Ca3In2O5Se (P4/mmm)

This crystal was derived from Ba3In2O5Se (P4/mmm; itself a constructed crystal) by replacing Ba by Ca.

Method
The geometry is from PBEsol (VASP, 520 eV cutoff) under symmetry constraints. Single-point runs followed with the hybrid HSE06 (VASP). Values from the machine-learned potential SevenNet-0 follow a separate relaxation.

Computing times, on virtual CPUs of a shared Intel Xeon server
Method | k-points | One run
PBEsol (VASP) | 6×6×2 | 2.2 min on 1 CPU
r2SCAN (VASP) | 6×6×2 | 4.5 min on 1 CPU
SCAN0 (VASP) | 4×4×1 | 4.4 min on 6 CPUs
HSE06 (VASP) | 4×4×1 | 3.5 min on 6 CPUs
SevenNet-0 | n/a | under 1 s on 1 CPU
One run is the wall time to compute the 11-atom cell from scratch, at fixed geometry with those k-points, plus any analysis of its bands, orbitals and charges, which differs between methods.

A machine-learned potential finds that this structure, once disturbed, distorts and gains at least 125 meV per atom.

Structure
The crystal is tetragonal (P4/mmm). Its primitive cell in JSON:
{"lattice_angstrom": [[4.0996, 0.0, 0.0], [0.0, 4.0996, 0.0], [0.0, 0.0, 10.5715]], "species": ["O", "O", "O", "O", "O", "Se", "In", "In", "Ca", "Ca", "Ca"], "fractional": [[0.5, 0.5, 0.0], [0.0, 0.5, 0.2201], [0.0, 0.5, 0.7799], [0.5, 0.0, 0.2201], [0.5, 0.0, 0.7799], [0.5, 0.5, 0.5], [0.5, 0.5, 0.1971], [0.5, 0.5, 0.8029], [0.0, 0.0, 0.0], [0.0, 0.0, 0.3393], [0.0, 0.0, 0.6607]]}

Properties
Band gap (eV): PBEsol gives 0.84, HSE06 gives 1.99
Formation energy (eV/atom): PBEsol gives −2.045, SevenNet-0 gives −1.978
Volume per atom (Å³): PBEsol gives 16.15, SevenNet-0 gives 16.60
Harmonic-mean electron mass (m_e): PBEsol gives 0.202

In PBEsol the gap is indirect; the valence edge is mainly Se p; the conduction edge is mainly In s and O s. SCAN0 typically makes a semiconductor's gap 0.7 eV too wide. The hybrid SCAN0 in the program VASP disagrees on the band gap, giving 3.00 eV.

Stability
At 0 K, PBEsol finds it unstable against strain.